Relaxed point defects in Zn2MgO3 (Cmc21)

Each is one defect in a periodic cell, named by the atoms that it adds and removes. Nearby atoms may have rearranged, and its site needn't be the most stable one. Unless it was free, the lattice is the bulk crystal's, which may come from another functional.

One O vacancy (Mg24O71Zn48, charge +2), relaxed in r2SCAN:
143
Lattice="-9.732 5.6192 -5.1818 9.732 5.6192 -5.1818 0 -11.2385 -5.1818" pbc="T T T"
Zn 1.638 -1.374 -13.091
Mg -0.33 2.048 -13.071
Zn -1.65 -0.96 -12.966
O -3.257 -1.876 -12.333
O -0.01 -1.9 -12.323
O 3.283 -1.876 -12.322
O -1.635 0.907 -12.316
O 0.006 3.749 -12.308
Zn -8.119 -4.663 -10.402
Mg -4.861 -4.691 -10.419
Zn 1.619 -4.672 -10.355
Mg 4.882 -4.678 -10.358
Zn 8.093 -4.698 -10.405
Zn -3.262 -1.873 -10.351
Zn -6.493 -1.837 -10.399
Mg -4.88 0.937 -10.361
Zn -3.237 3.754 -10.355
Zn -1.618 6.579 -10.351
Mg -0.014 9.375 -10.409
Zn -1.642 -4.679 -10.35
Mg -0.018 -1.877 -10.347
Zn 3.277 -1.884 -10.321
Zn 6.509 -1.876 -10.35
Zn -1.657 0.924 -10.324
Mg 4.889 0.935 -10.341
Mg 0.001 3.777 -10.341
Zn 3.245 3.789 -10.327
Zn 1.618 6.584 -10.349
O -6.484 -3.753 -9.757
O 3.262 -3.755 -9.756
O 1.614 -0.959 -9.761
Zn 1.631 0.939 -9.837
O -3.268 1.872 -9.752
O 3.274 1.888 -9.76
O -1.613 4.696 -9.752
O -3.286 -3.752 -9.741
O 6.502 -3.755 -9.73
O -0.013 -3.733 -9.748
O -4.882 -0.925 -9.722
O -1.623 -0.948 -9.744
O 4.883 -0.922 -9.735
O -0.014 1.899 -9.736
O 1.613 4.701 -9.747
O 0.004 7.538 -9.727
Zn -6.107 -3.544 -7.905
Mg -4.842 -6.574 -7.789
Zn -1.619 -6.579 -7.774
Zn 1.625 -6.568 -7.782
Mg 4.861 -6.581 -7.782
Zn -3.177 -3.751 -7.763
Mg 0.003 -3.775 -7.78
Zn 3.238 -3.77 -7.767
Zn -1.639 -0.952 -7.751
Mg 4.885 -0.955 -7.765
Zn -8.122 -0.911 -7.782
Mg -4.854 -0.886 -7.758
Zn 8.093 -0.886 -7.755
Zn -6.503 1.881 -7.769
Zn -3.263 1.882 -7.764
Zn 6.503 1.88 -7.769
Mg -4.872 4.674 -7.808
Zn -1.644 4.683 -7.765
Zn 1.62 4.698 -7.755
Mg 4.885 4.681 -7.776
Mg -0.044 7.44 -7.767
Zn 3.281 7.433 -7.756
Zn -3.264 7.49 -7.773
Zn 6.427 -3.77 -7.746
Zn 1.619 -1.006 -7.712
Mg -0.057 1.897 -7.725
Zn 3.301 1.902 -7.711
O 1.609 0.941 -7.273
O 0.007 -7.53 -7.185
O 3.25 -7.515 -7.18
O -1.599 -4.706 -7.154
O 1.612 -4.697 -7.165
O -3.281 -1.882 -7.162
O -0.016 -1.911 -7.161
O 3.269 -1.887 -7.173
O 6.505 -1.89 -7.165
O -8.122 0.941 -7.15
O -1.643 0.929 -7.168
O 4.886 0.91 -7.162
O 8.132 0.962 -7.152
O -6.494 3.765 -7.187
O -3.27 3.755 -7.166
O -0.007 3.755 -7.158
O 3.259 3.772 -7.172
O 6.487 3.751 -7.163
O -4.888 6.534 -7.187
O 1.609 6.585 -7.165
O -3.25 -7.493 -7.148
O -4.847 -4.718 -7.132
O 4.845 -4.729 -7.142
O -6.487 -1.856 -7.149
O -4.883 0.949 -7.138
O 4.893 6.534 -7.142
O -1.648 6.553 -7.149
Mg 0.013 -7.474 -5.235
Zn -1.609 -4.687 -5.17
Zn 1.621 -4.673 -5.183
Zn -3.247 -1.866 -5.171
Mg -0.012 -1.873 -5.19
Zn 3.25 -1.875 -5.18
Zn -1.641 0.94 -5.177
Zn 1.62 0.949 -5.235
Mg 4.879 0.944 -5.192
Mg -4.872 0.968 -5.175
Zn -6.459 3.757 -5.226
Zn -3.244 3.754 -5.184
Mg -0.004 3.774 -5.189
Zn 3.249 3.769 -5.178
Zn 6.485 3.752 -5.181
O 0.004 -9.344 -4.571
O -1.587 -6.574 -4.555
O 1.612 -6.564 -4.575
O -3.24 -3.748 -4.574
O 0.004 -3.73 -4.566
O 3.247 -3.749 -4.569
O -4.865 -0.898 -4.565
O -1.617 -0.937 -4.582
O 1.609 -0.925 -4.627
O 4.869 -0.919 -4.588
O -6.486 1.904 -4.553
O -3.258 1.884 -4.566
O 0.003 1.893 -4.62
O 3.247 1.872 -4.626
O 6.48 1.88 -4.572
O -8.124 4.7 -4.573
O -4.874 4.712 -4.565
O -1.622 4.684 -4.572
O 1.614 4.689 -4.584
O 4.873 4.704 -4.561
O 8.129 4.685 -4.575
Mg 0.009 -3.747 -2.605
Zn -1.62 -0.947 -2.599
Zn 1.615 -0.934 -2.641
Zn -3.229 1.874 -2.585
Mg 0.004 1.86 -2.649
Zn 3.23 1.858 -2.639
O 0.011 -1.885 -1.997
O -1.596 0.936 -2.002
O 1.606 0.936 -1.999

One Mg vacancy (Mg23O72Zn48, charge -2), relaxed in r2SCAN:
143
Lattice="-9.732 5.6192 -5.1818 9.732 5.6192 -5.1818 0 -11.2385 -5.1818" pbc="T T T"
Zn -1.593 -0.918 -12.957
Zn 1.594 -0.918 -12.956
O -3.251 -1.906 -12.362
O 3.252 -1.906 -12.362
O 0.001 -1.927 -12.341
O -1.773 0.847 -12.299
O 1.772 0.848 -12.3
O 0 3.931 -12.311
Mg -4.853 -4.668 -10.37
Zn -1.614 -4.667 -10.363
Zn 1.615 -4.667 -10.363
Mg 4.853 -4.668 -10.37
Zn -6.473 -1.861 -10.373
Zn 6.474 -1.862 -10.373
Zn -3.214 -1.847 -10.384
Mg 0.001 -1.848 -10.376
Zn 3.215 -1.847 -10.384
Mg -4.831 0.957 -10.392
Zn -1.578 0.968 -10.412
Zn 1.58 0.967 -10.412
Mg 4.833 0.957 -10.391
Zn -3.226 3.746 -10.364
Mg 0.001 3.708 -10.424
Zn 3.228 3.746 -10.364
Zn -1.616 6.524 -10.382
Zn 1.617 6.523 -10.382
Mg 0.001 9.362 -10.386
Zn -8.083 -4.695 -10.33
Zn 8.084 -4.695 -10.331
O -6.454 -3.733 -9.77
O -3.243 -3.733 -9.763
O 3.244 -3.733 -9.763
O 6.455 -3.733 -9.77
O -4.846 -0.904 -9.765
O 4.848 -0.904 -9.765
O 0.001 7.497 -9.766
O 0 -3.711 -9.743
O -1.6 -0.929 -9.728
O 1.601 -0.93 -9.728
O -3.241 1.882 -9.727
O 0.001 1.892 -9.675
O 3.241 1.882 -9.728
O -1.597 4.662 -9.729
O 1.598 4.661 -9.729
Mg -4.896 -6.546 -7.776
Zn -1.639 -6.534 -7.762
Zn 1.64 -6.534 -7.762
Mg 4.897 -6.547 -7.776
Zn -6.521 -3.735 -7.775
Zn -3.244 -3.728 -7.771
Mg 0 -3.735 -7.778
Zn 3.244 -3.728 -7.772
Zn 6.521 -3.735 -7.776
Zn -8.113 -0.97 -7.776
Zn 8.113 -0.969 -7.776
Mg -4.851 -0.935 -7.8
Zn -1.612 -0.912 -7.754
Zn 1.613 -0.912 -7.754
Mg 4.852 -0.935 -7.801
Zn -6.462 1.864 -7.776
Zn -3.212 1.862 -7.753
Zn 3.213 1.863 -7.754
Zn 6.463 1.863 -7.774
Mg -4.851 4.671 -7.778
Mg 4.853 4.671 -7.777
Zn -3.227 7.471 -7.774
Mg 0 7.472 -7.8
Zn 3.228 7.471 -7.774
Mg 0.001 1.864 -7.728
Zn -1.592 4.652 -7.747
Zn 1.593 4.652 -7.748
O -3.274 -7.478 -7.182
O 3.275 -7.478 -7.182
O 0.001 -7.4 -7.175
O -4.839 -4.685 -7.171
O 4.84 -4.685 -7.172
O -1.613 -4.649 -7.166
O 1.613 -4.649 -7.166
O -6.446 -1.851 -7.167
O -3.247 -1.85 -7.165
O 3.248 -1.85 -7.166
O 6.447 -1.851 -7.167
O -4.843 0.914 -7.158
O 4.844 0.913 -7.157
O -8.086 0.959 -7.179
O 8.088 0.959 -7.179
O -6.451 3.735 -7.167
O -3.244 3.747 -7.155
O 3.246 3.747 -7.155
O 6.452 3.734 -7.166
O -4.839 6.524 -7.152
O -1.596 6.539 -7.166
O 1.597 6.539 -7.166
O 4.84 6.524 -7.153
O 0.001 -1.885 -7.139
O -1.599 0.945 -7.083
O 1.601 0.945 -7.083
O 0.001 3.705 -7.06
O 0 -9.36 -5.213
Mg 0.001 -7.457 -5.166
Zn -1.636 -4.666 -5.18
Zn 1.637 -4.666 -5.18
Zn -3.256 -1.862 -5.181
Mg 0 -1.872 -5.178
Zn 3.258 -1.862 -5.182
Mg -4.868 0.936 -5.196
Mg 4.869 0.936 -5.196
Zn -6.485 3.733 -5.18
Zn 6.487 3.733 -5.179
Zn -3.251 3.76 -5.173
Zn 3.252 3.759 -5.173
Zn -1.595 0.96 -5.075
Zn 1.597 0.959 -5.076
Mg 0.001 3.727 -5.078
O -1.638 -6.541 -4.595
O 1.64 -6.541 -4.594
O -3.279 -3.744 -4.583
O 0.001 -3.734 -4.564
O 3.281 -3.744 -4.585
O -1.616 -0.958 -4.576
O 1.617 -0.959 -4.576
O -4.875 -0.915 -4.56
O 4.876 -0.915 -4.56
O -6.484 1.85 -4.582
O 6.485 1.85 -4.582
O -3.276 1.882 -4.577
O 3.278 1.882 -4.576
O -8.116 4.651 -4.589
O -4.874 4.71 -4.564
O -1.627 4.697 -4.571
O 1.629 4.697 -4.571
O 4.876 4.71 -4.564
O 8.118 4.652 -4.589
O 0.001 1.889 -4.388
Mg 0.001 -3.787 -2.594
Zn -1.632 -0.966 -2.586
Zn 1.633 -0.965 -2.587
Zn -3.273 1.873 -2.586
Zn 3.273 1.873 -2.585
Mg 0.001 1.866 -2.279
O 0.001 -1.915 -1.989
O -1.704 0.887 -2.021
O 1.705 0.887 -2.02

One Zn vacancy (Mg24O72Zn47, charge -2), relaxed in r2SCAN:
143
Lattice="-9.732 5.6192 -5.1818 9.732 5.6192 -5.1818 0 -11.2385 -5.1818" pbc="T T T"
Zn -1.603 -0.93 -12.958
Zn 1.624 -0.903 -13.013
Mg 0.028 1.849 -13.02
O -3.246 -1.864 -12.355
O -0.007 -1.882 -12.308
O 3.259 -1.868 -12.316
O -1.599 0.938 -12.323
O 1.613 0.939 -12.298
O 0.009 3.715 -12.313
Mg -4.881 -4.673 -10.382
Zn -1.604 -4.667 -10.372
Zn 1.615 -4.662 -10.367
Mg 4.841 -4.668 -10.381
Zn 8.128 -4.664 -10.359
Zn -6.503 -1.887 -10.363
Zn -3.262 -1.872 -10.362
Mg 0.009 -1.85 -10.357
Zn 6.499 -1.873 -10.36
Zn -1.603 0.941 -10.351
Mg 4.849 0.945 -10.358
Mg -4.848 0.957 -10.382
Mg 0.006 3.738 -10.357
Zn -3.233 3.752 -10.365
Zn -1.624 6.55 -10.37
Zn 1.62 6.58 -10.359
Mg 0.005 9.396 -10.388
Zn 3.24 -1.849 -10.348
Zn 1.621 0.947 -10.341
Zn 3.231 3.741 -10.35
O -3.224 -3.755 -9.775
O 3.239 -3.738 -9.753
O 6.426 -3.745 -9.77
O -4.849 -0.878 -9.762
O -3.241 1.88 -9.755
O -1.606 4.673 -9.752
O -0.024 7.5 -9.766
O 0.008 -3.712 -9.738
O -6.299 -3.635 -9.703
O -1.615 -0.941 -9.748
O 1.612 -0.929 -9.701
O 4.871 -0.912 -9.733
O 0.003 1.892 -9.689
O 3.25 1.872 -9.7
O 1.604 4.688 -9.747
Mg -4.881 -6.556 -7.783
Zn -1.633 -6.551 -7.767
Zn 1.625 -6.561 -7.769
Mg 4.877 -6.55 -7.784
Zn -6.52 -3.767 -7.832
Zn -3.283 -3.762 -7.793
Zn 3.251 -3.751 -7.767
Zn 6.523 -3.754 -7.797
Mg -0.007 -3.748 -7.778
Zn -8.11 -0.962 -7.776
Mg -4.887 -0.966 -7.806
Mg 4.88 -0.951 -7.775
Zn 8.136 -0.973 -7.795
Zn -1.636 -0.948 -7.766
Zn -6.485 1.851 -7.773
Zn -3.249 1.861 -7.768
Zn 6.487 1.859 -7.766
Mg -4.863 4.674 -7.778
Zn -1.614 4.684 -7.765
Zn 1.618 4.691 -7.766
Mg 4.857 4.675 -7.782
Zn -3.234 7.493 -7.767
Mg 0.008 7.521 -7.801
Zn 3.233 7.517 -7.79
Zn 1.623 -0.923 -7.71
Mg 0.009 1.857 -7.722
Zn 3.226 1.853 -7.71
O -3.263 -7.487 -7.172
O -0.009 -7.483 -7.18
O 3.265 -7.456 -7.184
O -1.626 -4.664 -7.177
O 1.609 -4.667 -7.171
O 4.883 -4.686 -7.165
O -3.269 -1.88 -7.174
O 3.269 -1.874 -7.164
O 6.492 -1.876 -7.168
O -8.123 0.928 -7.172
O -4.859 0.895 -7.165
O -1.621 0.93 -7.159
O 8.115 0.915 -7.178
O -6.45 3.715 -7.181
O -3.242 3.743 -7.17
O 6.465 3.739 -7.173
O 3.246 3.756 -7.166
O -4.837 6.533 -7.174
O 4.843 6.533 -7.163
O -1.59 6.564 -7.178
O 1.605 6.572 -7.172
O -4.87 -4.712 -7.128
O -6.487 -1.867 -7.134
O -0.013 -1.893 -7.15
O 1.607 0.938 -7.07
O 4.872 0.905 -7.146
O 0.003 3.732 -7.142
Mg 0.003 -7.492 -5.201
Zn -1.638 -4.662 -5.19
Zn 1.621 -4.669 -5.18
Zn -3.258 -1.873 -5.187
Mg -0.006 -1.87 -5.182
Zn 3.249 -1.868 -5.171
Mg -4.865 0.924 -5.201
Zn -1.634 0.941 -5.166
Mg 4.871 0.944 -5.178
Zn -6.502 3.771 -5.178
Zn -3.242 3.754 -5.176
Mg -0.004 3.764 -5.174
Zn 3.243 3.757 -5.172
Zn 6.481 3.752 -5.181
Zn 1.619 0.943 -5.01
O -1.622 -6.521 -4.593
O 1.604 -6.53 -4.579
O 3.267 -3.754 -4.585
O -3.271 -3.742 -4.57
O -0.011 -3.728 -4.569
O 1.613 -0.988 -4.595
O -4.869 -0.928 -4.561
O -1.626 -0.947 -4.587
O 4.879 -0.919 -4.569
O -6.457 1.836 -4.585
O -3.271 1.871 -4.581
O -0.052 1.921 -4.567
O 3.294 1.901 -4.59
O 6.484 1.869 -4.58
O -4.846 4.699 -4.568
O -1.612 4.696 -4.579
O 1.609 4.699 -4.585
O 4.864 4.717 -4.571
O 8.098 4.671 -4.58
O -0.19 -9.237 -4.529
O -8.116 4.478 -4.524
Mg -0.004 -3.768 -2.601
Zn -1.619 -0.945 -2.588
Zn -3.264 1.869 -2.586
Mg -0.01 1.861 -2.555
Zn 1.636 -0.94 -2.54
Zn 3.232 1.871 -2.532
O 1.615 0.931 -2.321
O -0.015 -1.915 -1.997
O -1.652 0.924 -2.006
